Relaxed point defects in Li2LaCoH8 (P-3m1)

Each is one defect in a periodic cell, named by the atoms that it adds and removes. Nearby atoms may have rearranged, and its site needn't be the most stable one. Unless it was free, the lattice is the bulk crystal's, which may come from another functional.

One interstitial Co atom (Co10H72La9Li18, charge +3), loosely relaxed in r2SCAN:
109
Lattice="6.607 -3.8146 -6.1387 0 7.6292 -6.1387 6.607 3.8146 6.1387" pbc="T T T"
H 7.613 4.628 -10.278
H 6.678 2.61 -10.162
H 5.558 4.433 -10.094
Co 6.669 3.835 -9.254
Li 6.588 1.257 -8.656
Li 4.384 5.057 -8.612
H 5.622 3.203 -8.419
H 7.714 3.221 -8.327
H 6.624 5.035 -8.312
Li 8.716 5.099 -8.289
H 6.586 1.326 -6.593
H 4.405 5.059 -6.537
H 8.832 5.058 -6.446
La 8.66 0.206 -6.223
La 4.747 7.429 -6.223
La 6.606 3.776 -6.108
La 8.846 7.612 -6.127
H 6.434 -1.19 -5.842
H 4.403 2.507 -5.78
H 8.795 2.567 -5.746
H 6.731 6.276 -5.716
H 10.984 6.341 -5.747
H 2.459 7.418 -5.409
H 8.532 -1.244 -4.204
H 4.367 -1.224 -3.983
H 9.879 0.526 -4.032
H 5.434 0.622 -3.986
H 7.743 0.597 -3.958
H 2.204 2.561 -3.975
H 6.606 2.557 -3.974
H 11.024 2.559 -3.976
H 1.17 4.42 -4.036
H 3.286 4.386 -4.003
H 5.559 4.409 -3.964
H 7.685 4.393 -3.99
H 9.96 4.409 -3.998
H 12.093 4.41 -3.977
H 4.335 6.402 -3.97
H 8.831 6.384 -3.992
H 5.485 8.202 -3.968
H 7.773 8.231 -3.971
H 9.895 8.227 -3.977
H 3.338 0.602 -3.946
Li 6.52 -1.236 -3.784
Li 4.417 2.524 -3.701
Li 8.827 2.562 -3.73
Li 6.684 6.304 -3.695
Li 10.994 6.314 -3.731
Li 2.255 6.318 -3.584
H 3.258 8.568 -3.518
Co 8.812 -0.086 -3.13
Co 4.408 -0.015 -3.063
Co 2.201 3.803 -3.104
Co 6.629 3.787 -3.077
Co 11.019 3.796 -3.088
Co 8.835 7.604 -3.081
Co 4.418 7.618 -3.048
Li 2.213 1.255 -2.54
Li 6.61 1.283 -2.475
Li 11.005 1.273 -2.515
Li 8.84 5.056 -2.505
Li 4.429 5.017 -2.428
Li 6.683 8.894 -2.42
H 5.527 -0.658 -2.269
H 8.831 1.129 -2.287
H 5.47 6.937 -2.259
H 7.759 -0.662 -2.188
H 9.867 -0.688 -2.204
H 1.11 3.214 -2.219
H 3.232 3.186 -2.155
H 5.575 3.19 -2.15
H 7.703 3.156 -2.197
H 9.949 3.178 -2.199
H 12.071 3.188 -2.178
H 2.205 5.049 -2.234
H 6.646 5.026 -2.191
H 11.019 5.032 -2.198
H 7.762 6.983 -2.195
H 9.91 6.979 -2.197
H 8.835 8.816 -2.157
H 3.37 -0.637 -2.125
H 4.429 1.199 -2.13
H 3.399 6.98 -2.112
H 4.605 8.791 -2.105
H 10.944 1.229 -0.455
H 6.628 1.268 -0.399
H 4.397 4.973 -0.361
H 8.779 5.086 -0.423
H 6.704 8.948 -0.351
La 12.974 0.015 -0.078
La 10.975 3.82 -0.02
La 6.757 3.875 -0.028
La 8.836 7.452 -0.041
La 4.44 7.589 0.031
H 1.715 1.534 0.058
H 8.822 2.541 0.359
H 6.643 6.33 0.354
H 3.599 1.84 0.662
Co 2.395 1.189 1.338
H 6.643 2.573 2.146
H 5.563 4.394 2.11
H 7.686 4.423 2.164
Li 8.822 2.523 2.436
Li 6.602 6.351 2.42
Li 4.479 2.517 2.558
Co 6.612 3.808 3.042
H 5.537 3.191 3.92
H 6.584 5.049 3.924
H 7.663 3.224 3.989

One interstitial Co atom (Co10H72La9Li18, charge +4, atomic moments summing to 0.9 μB), loosely relaxed in r2SCAN:
109
Lattice="6.607 -3.8146 -6.1387 0 7.6292 -6.1387 6.607 3.8146 6.1387" pbc="T T T"
H 7.748 4.46 -10.239
H 6.655 2.594 -10.146
H 5.574 4.442 -10.111
Co 6.655 3.824 -9.244
Li 6.53 1.222 -8.63
Li 4.366 5.05 -8.635
H 5.582 3.195 -8.438
H 7.666 3.214 -8.277
H 6.563 5.035 -8.317
Li 8.526 5.159 -8.239
H 6.557 1.291 -6.592
H 4.373 5.093 -6.546
H 8.813 5.057 -6.448
La 4.729 7.472 -6.346
La 8.642 0.141 -6.208
La 6.559 3.745 -6.116
La 10.974 3.774 -6.073
H 6.481 -1.242 -5.85
H 4.378 2.515 -5.796
H 8.767 2.541 -5.761
H 6.692 6.3 -5.771
H 10.977 6.344 -5.773
H 3.268 7.375 -4.406
H 8.432 -1.224 -4.217
H 5.388 8.268 -4.069
H 4.359 -1.228 -4.029
H 9.862 0.53 -4.035
H 3.326 0.605 -3.997
H 5.431 0.621 -4.043
H 7.738 0.617 -3.965
H 2.18 2.565 -3.991
H 6.582 2.57 -3.972
H 10.99 2.551 -3.998
H 1.141 4.416 -4.015
H 3.259 4.407 -3.996
H 5.513 4.412 -3.969
H 7.653 4.405 -4.005
H 9.919 4.411 -4.008
H 12.065 4.411 -4.004
H 8.816 6.387 -4.004
H 7.751 8.237 -3.991
H 9.88 8.22 -3.981
Li 6.506 -1.263 -3.816
Li 6.775 6.27 -3.777
H 4.741 6.357 -3.836
Li 4.394 2.521 -3.736
Li 8.793 2.554 -3.743
Li 10.971 6.322 -3.746
Li 2.071 6.225 -3.497
Co 4.324 7.635 -3.203
H 3.382 8.905 -3.184
Co 8.795 -0.083 -3.134
Co 4.404 -0.012 -3.122
Co 2.183 3.792 -3.099
Co 6.597 3.805 -3.085
Co 10.991 3.794 -3.115
Co 8.808 7.608 -3.093
Li 2.204 1.252 -2.576
Li 6.609 1.295 -2.513
Li 10.987 1.295 -2.505
Li 8.826 5.053 -2.505
Li 4.385 4.912 -2.377
H 5.358 6.978 -2.411
Li 6.783 8.961 -2.422
H 5.529 -0.653 -2.343
H 8.818 1.141 -2.297
H 3.365 -0.635 -2.186
H 7.729 -0.628 -2.183
H 9.863 -0.645 -2.195
H 4.432 1.211 -2.202
H 3.212 3.144 -2.168
H 1.094 3.187 -2.227
H 5.557 3.191 -2.155
H 7.683 3.184 -2.215
H 9.928 3.178 -2.219
H 12.047 3.185 -2.213
H 2.205 5.01 -2.19
H 10.996 5.027 -2.223
H 6.6 5.053 -2.204
H 3.386 6.96 -2.21
H 7.714 7.006 -2.211
H 9.873 6.97 -2.208
H 4.83 8.616 -2.21
H 8.833 8.823 -2.172
H 10.954 1.244 -0.463
H 6.622 1.275 -0.44
H 4.378 4.986 -0.378
H 8.772 5.086 -0.441
H 6.671 8.947 -0.387
La 12.98 0.029 -0.081
La 8.849 0.013 0.008
La 10.97 3.816 -0.046
La 6.741 3.876 -0.043
La 8.8 7.457 -0.042
H 2.031 1.183 0.08
H 8.808 2.543 0.339
H 6.608 6.336 0.333
H 3.696 1.949 0.822
Co 2.562 1.231 1.539
H 6.651 2.582 2.136
H 5.557 4.406 2.118
H 7.666 4.437 2.159
Li 8.824 2.534 2.394
Li 6.587 6.348 2.405
Li 4.514 2.69 2.494
Co 6.61 3.81 3.044
H 5.549 3.157 3.931
H 6.57 5.05 3.924
H 7.68 3.245 3.982

One interstitial Co atom (Co10H72La9Li18, charge +2, atomic moments summing to 0.9 μB), loosely relaxed in r2SCAN:
109
Lattice="6.607 -3.8146 -6.1387 0 7.6292 -6.1387 6.607 3.8146 6.1387" pbc="T T T"
H 7.67 4.517 -10.206
H 6.628 2.604 -10.14
H 5.541 4.44 -10.095
Co 6.633 3.829 -9.231
Li 6.588 1.268 -8.631
Li 4.392 5.05 -8.611
H 5.585 3.191 -8.354
Li 8.716 5.11 -8.375
H 7.698 3.219 -8.325
H 6.607 5.042 -8.306
H 6.586 1.313 -6.571
H 4.396 5.032 -6.532
H 8.835 5.061 -6.485
La 8.667 0.168 -6.176
La 4.733 7.423 -6.231
La 6.624 3.763 -6.135
La 8.859 7.612 -6.138
H 6.454 -1.197 -5.824
H 4.397 2.506 -5.771
H 8.809 2.568 -5.74
H 6.748 6.269 -5.714
H 10.991 6.333 -5.742
H 2.398 7.275 -5.532
H 8.666 -1.254 -4.11
H 4.37 -1.228 -3.997
H 3.335 0.607 -3.961
H 5.44 0.623 -3.999
H 7.73 0.622 -3.953
H 9.859 0.572 -4.004
H 2.196 2.562 -3.971
H 6.603 2.569 -3.968
H 11.021 2.565 -3.975
H 1.161 4.425 -4.025
H 3.279 4.39 -3.999
H 5.556 4.413 -3.971
H 7.679 4.4 -3.984
H 9.957 4.415 -3.994
H 12.09 4.411 -3.975
H 4.353 6.39 -3.964
H 8.822 6.389 -3.983
H 5.51 8.176 -3.958
H 7.773 8.236 -3.971
H 9.887 8.225 -3.968
Li 6.57 -1.262 -3.785
Li 4.416 2.525 -3.702
Li 8.821 2.547 -3.71
Li 6.675 6.311 -3.696
Li 11.006 6.328 -3.712
Li 2.231 6.35 -3.626
H 3.297 8.52 -3.595
Co 4.408 -0.014 -3.082
Co 8.797 -0.043 -3.1
Co 2.199 3.806 -3.099
Co 6.621 3.799 -3.073
Co 11.016 3.8 -3.087
Co 4.427 7.606 -3.056
Co 8.825 7.606 -3.072
Li 2.22 1.251 -2.514
Li 6.618 1.283 -2.471
Li 10.996 1.271 -2.488
Li 8.835 5.06 -2.497
Li 4.416 5.03 -2.434
Li 6.665 8.898 -2.425
H 5.522 -0.661 -2.291
H 9.851 -0.683 -2.198
H 7.734 -0.63 -2.176
H 8.831 1.175 -2.21
H 1.113 3.22 -2.207
H 3.233 3.191 -2.159
H 5.565 3.198 -2.153
H 7.694 3.175 -2.192
H 9.948 3.188 -2.195
H 12.069 3.189 -2.179
H 6.635 5.035 -2.186
H 11.016 5.031 -2.193
H 2.202 5.05 -2.226
H 5.467 6.932 -2.23
H 7.75 6.991 -2.186
H 9.894 6.976 -2.189
H 8.83 8.822 -2.153
H 3.374 -0.64 -2.149
H 4.433 1.195 -2.148
H 3.385 6.991 -2.125
H 4.587 8.8 -2.117
H 10.96 1.238 -0.433
H 6.637 1.289 -0.391
H 4.403 4.987 -0.36
H 8.781 5.088 -0.415
H 6.692 8.937 -0.351
H 1.756 1.52 -0.071
La 13.009 0.026 -0.034
La 11.01 3.8 -0.019
La 6.733 3.86 -0.032
La 8.821 7.478 -0.036
La 4.42 7.612 0.031
H 8.822 2.549 0.365
H 6.633 6.333 0.36
H 3.697 1.932 0.567
Co 2.485 1.124 1.214
H 6.625 2.575 2.144
H 5.553 4.403 2.118
H 7.681 4.422 2.165
Li 8.82 2.523 2.435
Li 6.6 6.353 2.428
Li 4.435 2.526 2.52
Co 6.606 3.807 3.043
H 5.531 3.197 3.926
H 6.584 5.042 3.932
H 7.655 3.213 3.98

H in place of one La atom (Co9H73La8Li18, charge -2), loosely relaxed in r2SCAN:
108
Lattice="6.607 -3.8146 -6.1387 0 7.6292 -6.1387 6.607 3.8146 6.1387" pbc="T T T"
H 7.142 3.797 -10.692
H 7.635 4.513 -10.185
H 6.453 2.559 -10.085
H 5.48 4.404 -10.078
Co 6.6 3.808 -9.301
Li 6.613 1.239 -8.569
Li 4.382 5.105 -8.584
Li 8.854 5.108 -8.514
H 5.577 3.238 -8.378
H 7.697 3.188 -8.435
H 6.632 5.039 -8.414
H 6.609 1.363 -6.601
H 4.482 5.047 -6.594
H 8.731 5.041 -6.577
La 6.623 3.809 -6.157
H 4.419 2.555 -5.756
H 6.604 6.346 -5.753
H 6.6 -0.929 -5.698
H 8.797 2.55 -5.744
H 2.478 6.194 -5.687
H 10.708 6.185 -5.728
H 8.79 -1.251 -3.966
H 4.379 -1.223 -3.973
H 5.446 0.625 -3.964
H 7.748 0.617 -3.965
H 9.869 0.602 -3.952
H 2.2 2.574 -3.952
H 6.609 2.575 -4.006
H 1.135 4.423 -3.969
H 3.27 4.402 -3.961
H 5.54 4.429 -4.013
H 7.681 4.431 -4.007
H 9.954 4.421 -3.971
H 12.086 4.418 -3.972
H 4.419 6.401 -3.961
H 8.806 6.411 -3.971
H 3.317 8.235 -3.963
H 5.457 8.25 -3.951
H 9.855 8.267 -3.977
H 3.328 0.627 -3.949
H 11.007 2.577 -3.946
H 7.728 8.241 -3.945
Li 6.555 -1.2 -3.804
Li 2.277 6.28 -3.776
Li 10.985 6.369 -3.846
Li 4.372 2.524 -3.727
Li 8.841 2.525 -3.721
Li 6.607 6.395 -3.723
Co 4.391 0.002 -3.069
Co 8.799 -0.013 -3.071
Co 2.198 3.805 -3.069
Co 6.607 3.813 -3.122
Co 11.016 3.816 -3.072
Co 4.394 7.628 -3.067
Co 8.808 7.635 -3.073
Li 6.6 1.272 -2.429
Li 4.41 5.075 -2.425
Li 8.818 5.091 -2.438
Li 2.067 1.19 -2.308
Li 11.135 1.193 -2.312
Li 6.601 9.049 -2.31
H 3.321 -0.607 -2.174
H 5.458 -0.624 -2.181
H 7.726 -0.617 -2.178
H 9.866 -0.626 -2.174
H 4.399 1.227 -2.175
H 8.807 1.219 -2.189
H 1.134 3.184 -2.176
H 3.258 3.189 -2.178
H 5.545 3.203 -2.227
H 7.667 3.203 -2.223
H 9.949 3.21 -2.183
H 12.077 3.195 -2.174
H 2.204 5.036 -2.174
H 6.606 5.041 -2.229
H 11.022 5.059 -2.191
H 3.339 6.999 -2.17
H 5.464 7.022 -2.185
H 7.758 7.004 -2.179
H 9.894 7.026 -2.191
H 4.397 8.858 -2.173
H 8.799 8.864 -2.175
H 6.6 1.279 -0.427
H 2.446 1.411 -0.388
H 10.733 1.43 -0.42
H 4.409 5.075 -0.429
H 8.807 5.083 -0.431
H 6.61 8.585 -0.417
La 4.386 0.009 -0.005
La 8.818 0.02 -0.006
La 2.201 3.79 -0.003
La 6.606 3.825 0
La 11.008 3.794 -0.012
La 4.437 7.633 0
La 8.791 7.634 -0.011
H 4.434 2.559 0.38
H 8.766 2.566 0.378
H 6.607 6.312 0.389
H 6.601 2.543 2.063
H 5.5 4.45 2.068
H 7.699 4.451 2.069
Li 4.446 2.567 2.414
Li 8.753 2.571 2.415
Li 6.605 6.298 2.42
Co 6.598 3.813 2.932
H 5.593 3.228 3.877
H 7.604 3.23 3.878
H 6.599 4.97 3.884

H in place of one La atom (Co9H73La8Li18, charge -1, atomic moments summing to 1 μB), loosely relaxed in r2SCAN:
108
Lattice="6.607 -3.8146 -6.1387 0 7.6292 -6.1387 6.607 3.8146 6.1387" pbc="T T T"
H 7.167 3.79 -10.709
H 7.624 4.51 -10.229
H 6.447 2.561 -10.107
H 5.481 4.402 -10.099
Co 6.599 3.81 -9.313
Li 6.613 1.26 -8.578
Li 4.399 5.093 -8.593
H 7.703 3.189 -8.451
Li 8.838 5.098 -8.522
H 5.577 3.244 -8.388
H 6.644 5.046 -8.432
H 6.608 1.36 -6.603
H 4.482 5.047 -6.596
H 8.735 5.044 -6.58
La 6.624 3.817 -6.187
La 8.793 -0.017 -6.144
La 4.391 7.621 -6.147
H 4.418 2.553 -5.758
H 6.606 6.346 -5.752
H 6.601 -0.919 -5.712
H 8.799 2.55 -5.745
H 2.485 6.19 -5.7
H 10.7 6.18 -5.746
H 8.78 -1.251 -3.968
H 4.382 -1.221 -3.977
H 3.328 0.632 -3.961
H 5.446 0.628 -3.963
H 7.747 0.621 -3.964
H 9.871 0.601 -3.965
H 2.201 2.572 -3.964
H 6.611 2.59 -3.996
H 10.998 2.575 -3.958
H 1.142 4.43 -3.972
H 3.274 4.4 -3.959
H 5.553 4.424 -4.001
H 7.672 4.426 -3.993
H 9.956 4.427 -3.971
H 12.087 4.416 -3.978
H 4.419 6.398 -3.96
H 8.809 6.412 -3.971
H 3.314 8.226 -3.967
H 7.72 8.235 -3.957
H 5.459 8.25 -3.964
H 9.851 8.27 -3.981
Li 11 6.38 -3.864
Li 6.551 -1.213 -3.814
Li 2.272 6.281 -3.783
Li 4.376 2.527 -3.736
Li 8.837 2.528 -3.731
Li 6.607 6.387 -3.734
Co 4.386 0.005 -3.074
Co 8.802 -0.01 -3.077
Co 2.199 3.801 -3.073
Co 6.609 3.814 -3.095
Co 11.018 3.813 -3.078
Co 4.398 7.628 -3.074
Co 8.804 7.638 -3.078
Li 6.6 1.253 -2.436
Li 4.396 5.084 -2.43
Li 8.838 5.103 -2.447
Li 2.179 1.259 -2.285
Li 11.021 1.262 -2.291
Li 6.602 8.91 -2.296
H 3.315 -0.606 -2.18
H 5.453 -0.625 -2.19
H 7.729 -0.612 -2.185
H 9.868 -0.628 -2.18
H 4.406 1.228 -2.178
H 8.803 1.221 -2.193
H 1.131 3.182 -2.181
H 3.261 3.191 -2.18
H 5.533 3.194 -2.217
H 7.679 3.194 -2.211
H 9.942 3.223 -2.186
H 12.077 3.187 -2.179
H 2.205 5.032 -2.18
H 6.605 5.054 -2.215
H 11.029 5.057 -2.2
H 3.342 7.002 -2.178
H 5.463 7.016 -2.188
H 7.763 6.994 -2.181
H 9.894 7.036 -2.201
H 4.395 8.864 -2.18
H 8.79 8.871 -2.18
H 6.601 1.296 -0.428
H 2.468 1.423 -0.39
H 10.71 1.446 -0.423
H 4.429 5.065 -0.428
H 8.784 5.073 -0.432
H 6.609 8.552 -0.42
La 6.602 3.813 -0.085
La 8.813 0.008 -0.011
La 11.013 3.802 -0.016
La 4.414 7.641 -0.008
La 8.81 7.644 -0.018
H 4.468 2.576 0.408
H 8.729 2.585 0.408
H 6.607 6.269 0.423
H 6.601 2.504 2.177
H 5.461 4.461 2.19
H 7.736 4.46 2.188
Li 4.366 2.52 2.393
Li 8.832 2.528 2.396
Li 6.606 6.389 2.401
Co 6.599 3.807 2.979
H 5.583 3.215 3.917
H 7.608 3.22 3.929
H 6.599 5.002 3.895

H in place of one Co atom (Co8H73La9Li18, charge -2), loosely relaxed in r2SCAN:
108
Lattice="6.607 -3.8146 -6.1387 0 7.6292 -6.1387 6.607 3.8146 6.1387" pbc="T T T"
H 6.632 2.419 -10.36
H 5.532 4.399 -10.373
H 7.792 4.472 -10.448
H 6.407 3.144 -10.039
Li 4.637 4.957 -8.584
Li 8.58 4.965 -8.6
Li 6.606 1.424 -8.415
H 5.441 3.118 -8.063
H 7.765 3.13 -8.074
H 6.605 5.158 -8.068
H 6.608 1.22 -6.463
H 4.366 5.114 -6.48
H 8.848 5.114 -6.481
La 6.609 3.819 -6.262
La 6.624 -3.742 -6.115
La 4.42 0.004 -6.117
La 8.798 0.005 -6.115
La 2.224 3.848 -6.13
La 10.992 3.844 -6.134
La 4.394 7.612 -6.135
La 8.817 7.607 -6.135
H 6.606 -1.236 -5.8
H 2.206 6.346 -5.769
H 4.358 2.523 -5.682
H 8.855 2.523 -5.686
H 11.005 6.346 -5.75
H 6.605 6.41 -5.69
H 3.337 0.603 -3.976
H 5.471 0.617 -3.964
H 7.742 0.606 -3.961
H 9.874 0.622 -3.972
H 2.161 2.622 -3.977
H 11.038 2.611 -3.974
H 3.271 4.448 -3.953
H 5.476 8.251 -3.974
H 7.752 8.262 -3.975
H 4.437 -1.238 -3.943
H 8.805 -1.225 -3.937
H 6.606 2.608 -3.917
H 5.56 4.422 -3.925
H 7.652 4.421 -3.925
H 9.939 4.441 -3.95
H 1.142 4.515 -3.947
H 12.069 4.485 -3.947
H 4.402 6.412 -3.949
H 8.798 6.407 -3.949
H 9.874 8.239 -3.936
H 3.359 8.256 -3.93
Li 6.622 -1.516 -3.654
Li 4.43 2.562 -3.714
Li 8.783 2.558 -3.713
Li 6.605 6.342 -3.714
Li 11.004 6.425 -3.609
Li 2.162 6.48 -3.607
Co 4.407 0.002 -3.068
Co 8.814 0.009 -3.062
Co 2.194 3.848 -3.067
Co 11.014 3.835 -3.064
Co 4.426 7.642 -3.054
Co 8.795 7.64 -3.057
Co 6.606 3.82 -3.016
Li 2.2 1.278 -2.45
Li 6.607 1.257 -2.432
Li 11.016 1.277 -2.438
Li 4.413 5.095 -2.418
Li 8.792 5.088 -2.412
Li 6.61 8.92 -2.421
H 3.359 -0.629 -2.168
H 5.468 -0.604 -2.183
H 7.758 -0.616 -2.182
H 9.87 -0.61 -2.163
H 4.398 1.229 -2.165
H 8.804 1.235 -2.155
H 3.241 3.201 -2.179
H 9.965 3.197 -2.172
H 12.088 3.245 -2.166
H 1.117 3.263 -2.168
H 10.989 5.043 -2.161
H 2.229 5.053 -2.162
H 3.364 7.043 -2.161
H 7.73 7.037 -2.154
H 9.843 7.027 -2.158
H 4.429 8.87 -2.16
H 8.807 8.868 -2.164
H 5.525 3.201 -2.134
H 7.687 3.201 -2.134
H 6.608 5.069 -2.138
H 5.482 7.022 -2.147
H 2.222 1.299 -0.477
H 6.605 1.269 -0.381
H 10.995 1.3 -0.445
H 4.406 5.086 -0.378
H 8.806 5.088 -0.379
H 6.613 8.901 -0.376
La 6.609 3.817 -0.004
H 4.394 2.541 0.391
H 8.816 2.541 0.39
H 6.605 6.371 0.391
H 6.606 2.588 2.145
H 5.531 4.445 2.139
H 7.682 4.446 2.135
Li 4.387 2.539 2.444
Li 8.833 2.536 2.438
Li 6.605 6.398 2.423
Co 6.608 3.83 3.021
H 5.554 3.223 3.919
H 7.669 3.223 3.912
H 6.612 5.056 3.918

Li in place of one H atom (Co9H71La9Li19, charge +2), loosely relaxed in r2SCAN:
108
Lattice="6.607 -3.8146 -6.1387 0 7.6292 -6.1387 6.607 3.8146 6.1387" pbc="T T T"
H 5.548 4.379 -10.101
H 7.66 4.389 -10.101
H 6.613 2.532 -10.021
Co 6.606 3.791 -9.175
Li 6.606 1.227 -8.588
Li 4.393 5.081 -8.574
Li 8.82 5.081 -8.574
H 5.546 3.195 -8.257
H 7.673 3.206 -8.258
H 6.602 5.041 -8.304
Li 6.607 -1.27 -7.219
H 4.435 5.105 -6.503
H 8.78 5.105 -6.504
H 6.615 0.485 -6.422
La 2.214 3.825 -6.141
La 11.001 3.816 -6.146
La 6.608 3.911 -6.105
La 4.491 7.582 -6.113
La 8.723 7.578 -6.107
H 4.431 2.551 -5.761
H 8.784 2.552 -5.761
H 2.224 6.386 -5.761
H 10.988 6.382 -5.761
H 6.606 6.362 -5.74
H 4.372 -1.199 -3.963
H 8.835 -1.198 -3.964
H 5.429 0.631 -3.96
H 7.789 0.638 -3.961
H 2.224 2.598 -3.971
H 6.607 2.604 -3.983
H 10.99 2.598 -3.973
H 1.16 4.442 -3.972
H 3.282 4.439 -3.976
H 5.542 4.445 -3.958
H 7.672 4.445 -3.959
H 9.93 4.44 -3.978
H 12.053 4.443 -3.973
H 4.413 6.393 -3.958
H 8.8 6.393 -3.958
H 3.354 8.237 -3.981
H 5.479 8.239 -3.957
H 7.732 8.237 -3.957
H 9.858 8.237 -3.981
H 3.298 0.644 -3.886
H 9.92 0.638 -3.886
Li 4.426 2.564 -3.677
Li 8.787 2.564 -3.677
Li 2.229 6.37 -3.677
Li 10.984 6.369 -3.676
Li 6.606 -1.271 -3.585
Li 6.607 6.36 -3.64
Co 2.231 3.832 -3.076
Co 6.608 3.823 -3.067
Co 10.982 3.832 -3.078
Co 4.409 7.627 -3.065
Co 8.804 7.627 -3.066
Co 4.384 0.013 -3.036
Co 8.83 0.014 -3.037
Li 2.165 1.293 -2.451
Li 11.05 1.294 -2.457
Li 4.439 5.105 -2.46
Li 8.775 5.105 -2.461
Li 6.606 8.86 -2.461
Li 6.607 1.285 -2.435
H 5.463 -0.613 -2.164
H 7.747 -0.608 -2.165
H 1.189 3.229 -2.164
H 3.301 3.227 -2.181
H 5.549 3.201 -2.17
H 7.665 3.2 -2.171
H 9.913 3.225 -2.181
H 12.024 3.228 -2.163
H 6.608 5.041 -2.157
H 2.241 5.064 -2.183
H 10.972 5.062 -2.183
H 3.343 7.02 -2.168
H 5.464 7.016 -2.156
H 7.749 7.015 -2.156
H 9.871 7.021 -2.168
H 4.402 8.854 -2.168
H 8.811 8.854 -2.168
H 3.339 -0.612 -2.12
H 9.87 -0.619 -2.121
H 4.404 1.231 -2.12
H 8.816 1.23 -2.119
H 6.609 1.237 -0.366
H 4.469 5.12 -0.398
H 8.741 5.118 -0.4
H 6.605 8.822 -0.401
H 1.511 1.672 -0.276
H 11.713 1.67 -0.267
La 6.598 3.809 0.004
La 2.435 3.954 0.051
La 10.785 3.951 0.054
La 6.609 11.165 0.053
H 4.394 2.522 0.378
H 8.816 2.524 0.379
H 6.609 6.36 0.372
H 6.607 2.568 2.161
H 5.545 4.408 2.169
H 7.671 4.407 2.171
Li 6.607 6.357 2.318
Li 4.409 2.517 2.46
Li 8.804 2.518 2.462
Co 6.607 3.78 3.065
H 5.546 3.153 3.956
H 7.666 3.151 3.958
H 6.605 4.981 3.983

Li in place of one H atom (Co9H71La9Li19, charge +4), relaxed in r2SCAN:
108
Lattice="6.607 -3.8146 -6.1387 0 7.6292 -6.1387 6.607 3.8146 6.1387" pbc="T T T"
H 5.268 4.106 -10.33
H 7.371 4.703 -10.296
H 6.774 2.812 -9.723
Co 6.357 4.166 -9.288
H 5.673 5.77 -8.893
Li 6.578 1.158 -8.541
Li 8.949 5.206 -8.513
Li 4.101 4.835 -8.373
H 5.46 3.465 -8.263
H 7.483 4.162 -8.263
Li 6.603 -1.269 -7.176
H 6.604 0.559 -6.458
H 8.761 5.111 -6.46
H 4.354 5.05 -6.394
La 10.99 3.821 -6.128
La 6.582 3.919 -6.079
La 8.729 7.553 -6.07
La 4.426 7.52 -5.967
H 8.783 2.576 -5.774
H 10.951 6.337 -5.78
H 4.401 2.506 -5.709
H 6.537 6.34 -5.715
H 2.187 6.389 -5.689
H 5.637 -0.082 -4.266
H 4.042 -1.396 -4.116
H 6.609 2.539 -4.001
H 11.029 2.64 -3.958
H 3.255 4.438 -3.955
H 9.937 4.47 -3.962
H 12.067 4.524 -3.976
H 3.274 8.217 -3.952
Li 7.067 -1.154 -3.897
H 9.013 -1.153 -3.95
H 7.916 0.697 -3.949
H 10.025 0.68 -3.877
H 2.236 2.568 -3.939
H 1.137 4.431 -3.929
H 5.49 4.371 -3.935
H 7.618 4.433 -3.944
H 8.705 6.341 -3.93
H 4.357 6.356 -3.907
H 5.433 8.233 -3.926
H 7.643 8.164 -3.933
H 9.76 8.175 -3.915
Li 4.409 2.696 -3.755
Li 8.869 2.608 -3.731
Li 10.886 6.352 -3.677
H 3.758 0.504 -3.576
Li 6.566 6.319 -3.614
Li 2.195 6.398 -3.631
Co 4.732 -0.542 -3.141
Co 2.219 3.811 -3.05
Co 6.579 3.755 -3.068
Co 11.008 3.878 -3.075
Co 8.948 0.056 -3.019
Co 4.353 7.616 -3.049
Co 8.697 7.558 -3.025
H 5.132 0.715 -2.353
Li 2.04 1.344 -2.402
Li 11.104 1.308 -2.407
Li 7.01 1.445 -2.375
Li 4.425 5.097 -2.421
Li 8.723 5.082 -2.445
Li 6.569 8.823 -2.431
H 7.842 -0.592 -2.18
H 5.569 3.033 -2.17
H 3.302 3.175 -2.17
H 7.706 3.234 -2.185
H 9.924 3.264 -2.211
H 12.049 3.255 -2.17
H 6.514 4.967 -2.159
H 2.206 5.063 -2.171
H 11.017 5.109 -2.173
H 4.385 8.851 -2.164
H 3.676 -0.906 -2.102
H 9.983 -0.558 -2.091
H 5.716 0.045 -2.098
H 8.957 1.263 -2.089
H 1.175 3.209 -2.144
H 7.641 6.947 -2.118
H 9.753 6.925 -2.125
H 3.279 7.043 -2.134
H 5.403 7.001 -2.148
H 8.686 8.792 -2.125
H 6.6 1.188 -0.398
H 11.647 1.636 -0.374
H 4.488 5.105 -0.408
H 8.7 5.095 -0.394
H 6.578 8.792 -0.387
H 1.527 1.669 -0.264
La 6.599 3.789 0.011
La 10.738 3.936 -0.032
La 2.479 3.988 0.041
La 8.72 7.579 0.031
La 6.561 11.135 0.021
H 4.4 2.464 0.355
H 8.805 2.5 0.393
H 6.586 6.331 0.4
H 6.682 2.546 2.183
H 5.603 4.381 2.182
H 7.762 4.387 2.155
Li 6.577 6.343 2.326
Li 8.741 2.417 2.475
Li 4.469 2.541 2.46
Co 6.684 3.774 3.063
H 5.633 3.114 3.933
H 7.775 3.214 3.979
H 6.621 4.992 3.963
